Relaxed point defects in Al2CdSnAs4 (I-4)

Each is one defect in a periodic cell, named by the atoms that it adds and removes. Nearby atoms may have rearranged, and its site needn't be the most stable one. Unless it was free, the lattice is the bulk crystal's, which may come from another functional.

One Cd vacancy (Al16As32Cd7Sn8), relaxed in r2SCAN:
63
Lattice="-11.7598 0 0 0 -11.7598 0 17.6397 17.6397 11.7285" pbc="T T T"
Al -5.881 -11.748 0.001
Al -5.879 -5.891 0.001
Sn -8.832 -2.939 0.004
Sn -2.928 -2.941 0.004
Sn -2.883 -8.866 0.055
Sn -8.877 -8.774 0.055
Al 0.038 -5.941 0.067
Al -0.038 0.061 0.067
As -4.387 -7.215 1.467
As -7.381 -4.574 1.48
As -1.472 -4.562 1.482
As -4.379 -1.306 1.48
As 1.472 -1.318 1.482
As -7.373 1.335 1.467
As 1.313 -7.386 1.641
As -1.313 1.506 1.641
Al 2.87 -5.937 2.908
Cd -5.88 -2.94 2.929
Cd 0 -2.94 2.941
Al -2.87 0.057 2.908
Cd -5.88 2.94 2.919
Al -2.885 -5.949 2.953
Al 2.885 0.069 2.953
As 1.435 1.626 4.218
As -1.435 4.254 4.218
As -4.248 -4.44 4.38
As 1.605 -4.433 4.393
As -1.605 -1.446 4.393
As 4.248 -1.44 4.38
As -4.257 1.47 4.379
As 4.257 4.41 4.379
Sn 0.046 0.057 5.805
Al 2.878 2.901 5.794
Al -2.878 2.979 5.794
Sn -0.046 5.822 5.805
Al -2.929 -2.94 5.858
Al 2.929 -2.94 5.858
Sn 5.883 0.012 5.857
Sn 5.876 5.868 5.857
As 4.394 1.621 7.321
As 10.297 1.614 7.32
As 1.462 4.265 7.32
As 7.366 4.259 7.321
As 4.417 7.492 7.333
As 10.301 7.475 7.329
As 7.343 10.147 7.333
As 1.459 10.164 7.329
Al 5.88 2.94 8.794
Al 11.76 2.94 8.784
Cd 2.933 5.872 8.789
Cd 8.811 5.887 8.8
Al 5.88 8.82 8.805
Al 11.76 8.82 8.793
Cd 2.949 11.752 8.8
Cd 8.827 11.768 8.789
As 4.562 4.427 10.267
As 10.431 4.402 10.256
As 7.205 7.358 10.27
As 13.104 7.362 10.259
As 4.555 10.282 10.27
As 10.416 10.278 10.259
As 7.197 13.213 10.267
As 13.088 13.237 10.256
